Crystal record: CsMg2Cl5 (C2)

This crystal was derived from CsBe2Cl5 (C2; itself a constructed crystal) by replacing Be by Mg.

Method
Structure relaxed by PBEsol in a DFT program. Relaxed separately: the hybrid HSE06, the machine-learned potential PET-OMat-S and the hybrid r2SCAN0.

Computing times, on virtual CPUs of a shared AMD EPYC server
Method | k-points | One run
PBEsol | 5×5×3 | 42 s on 1 CPU
r2SCAN0 | 3×3×2 | 92 s on 1 CPU
HSE06 | 3×3×2 | 51 s on 1 CPU
PET-OMat-S | n/a | under 1 s on 1 CPU
One run is the wall time to compute the 8-atom cell from scratch, at fixed geometry with those k-points, plus any analysis of its bands, orbitals and charges, which differs between methods. Semilocal runs correct the energies, forces and stresses of r2SCAN0 and HSE06 for a coarse k-mesh, and a single run's time leaves them out.

r2SCAN0 is a global hybrid on r2SCAN. r2SCAN0 typically makes a semiconductor's gap 0.7 eV too wide. The HSE06 k-mesh is coarse, which can put its gap about 0.05 eV off.

Properties
Property | Method and value
Band gap (eV) | PBEsol gives 4.76, HSE06 gives 6.20, r2SCAN0 gives 7.33
Formation energy (eV/atom) | PBEsol gives −1.897, HSE06 gives −2.011, PET-OMat-S gives −2.042
Volume per atom (Å³) | PBEsol gives 31.76, HSE06 gives 34.58, PET-OMat-S gives 34.95, r2SCAN0 gives 32.13
Bulk modulus (GPa) | PBEsol gives 6, HSE06 gives 5, PET-OMat-S gives 5
Harmonic-mean electron mass (m_e) | PBEsol gives 0.440, HSE06 gives 0.453
Long-wavelength refractive index | PBEsol gives 1.57
Shear modulus (GPa) | PBEsol gives 3, HSE06 gives 3, PET-OMat-S gives 3

In PBEsol the gap is direct; the valence edge is mainly Cl p; the conduction edge is mainly Cs s, Mg s and Cl s. r2SCAN in a DFT program has no result, as its relaxation didn't settle in 14 steps.

Stability
At 0 K, PBEsol finds no imaginary vibration at the zone centre.

Structure
The crystal is monoclinic (C2). Its primitive cell in POSCAR format:
CsMg2Cl5
1.0
5.3417 -2.985 0.0763
5.3417 2.985 0.0763
-0.9365 0 7.9541
Mg Cl Cs
2 5 1
Direct
0.5289 0.8019 0.6048
0.1981 0.4711 0.3952
0.1204 0.8796 0.5
0.6503 0.6748 0.8727
0.3252 0.3497 0.1273
0.7791 0.5377 0.3816
0.4623 0.2209 0.6184
0.9646 0.0354 0

Mg has 4 Cl at 2.27 to 2.37 Å.